Relaxed structures from a DFT study of a free-standing (-101) film of 8 cation layers cut from monoclinic (P21/c) HfO2; in-plane lattice relaxed, with areas as cut, bare

They can include metastable forms, forms that only their symmetry keeps from distorting, and reference structures, such as a clean host or a free molecule. Many lattices were held, and may come from another functional. Learned potentials proposed many of the starting structures, and made any amorphous part.

A film (16 Hf and 32 O atoms), relaxed in r2SCAN+rVV10 with the lattice free:
48
Lattice="5.2548 0 0 -0.0001 6.5339 0 0 0 29.8" pbc="T T F"
O 2.507 4.432 7.019
O 1.397 0.812 7.9
Hf 2.442 2.701 8.018
O 3.865 1.152 8.143
Hf 2.714 5.889 8.369
O 0.675 3.002 8.957
O 3.259 3.85 9.382
Hf 0.151 1.03 9.596
O 1.219 5.649 9.807
O 3.983 6.07 10.116
Hf 5.031 4.174 10.361
O 1.891 1.276 10.882
O 4.553 2.223 11.05
Hf 2.399 5.904 11.68
O 1.363 3.983 11.813
Hf 2.851 2.498 12.197
O 3.881 4.434 12.153
O 0.756 6.135 12.904
O 3.373 0.584 12.961
Hf 0.223 4.204 13.659
O 1.27 2.293 13.757
O 3.993 2.74 14.074
Hf 5.037 0.842 14.193
O 1.868 4.454 14.876
O 4.496 5.45 14.922
Hf 2.41 2.528 15.604
O 1.365 0.629 15.723
O 3.897 1.076 16.041
Hf 2.85 5.7 16.139
O 0.746 2.784 16.836
O 3.385 3.768 16.892
Hf 0.224 0.87 17.6
O 1.254 5.468 17.645
O 3.991 5.92 17.985
Hf 5.027 3.998 18.117
O 1.923 1.144 18.75
O 4.518 2.093 18.914
Hf 2.405 5.728 19.437
O 1.357 3.831 19.68
O 3.848 4.254 19.992
Hf 2.78 2.339 20.202
O 0.635 6.049 20.421
O 3.307 0.366 20.839
Hf 0.089 4.013 21.43
O 1.239 2.216 21.656
Hf 5.071 0.667 21.782
O 4.026 2.555 21.898
O 5.134 5.469 22.781
